Relaxed surfaces of YMgO (Cmce)

Miller indices refer to the conventional cell with roughly a = 15.9 Å, b = 5.7 Å, c = 5.7 Å. A slab's termination, or an adsorbate's site, needn't be the most stable one. Unless it was free, the lattice is the bulk crystal's, which may come from another functional.

A (100) slab with CO added as an adsorbate (CMg4O5Y4), relaxed in RPBE with the first 4 atoms held:
14
Lattice="5.713 0 0 0 5.7291 0 0 0 20.3321" pbc="T T F"
Mg 1.303 0.793 6.399
Mg 4.159 2.072 6.399
Mg 1.554 3.657 6.399
Mg 4.41 4.936 6.399
Y 0.07 3.025 9.43
Y 2.763 0.016 9.453
O 4.281 1.525 10.103
O 1.398 1.508 10.518
O 4.269 4.38 10.49
O 1.409 4.379 10.641
Y 5.563 0.226 11.489
Y 3.001 2.827 11.468
C 4.521 1.919 13.064
O 5.568 1.458 13.563

A (100) slab with CO added as an adsorbate (CMg4O5Y4), relaxed in RPBE with the first 4 atoms held:
14
Lattice="5.713 0 0 0 5.7291 0 0 0 20.3321" pbc="T T F"
Mg 1.303 0.793 6.399
Mg 4.159 2.072 6.399
Mg 1.554 3.657 6.399
Mg 4.41 4.936 6.399
Y 0.002 2.818 9.395
Y 2.858 5.683 9.394
O 1.434 1.389 10.461
O 4.279 1.395 10.462
O 1.436 4.243 10.46
O 4.28 4.245 10.46
Y 2.856 2.818 11.396
Y 0 5.681 11.473
C 0.002 5.655 13.915
O 0.003 5.646 15.078
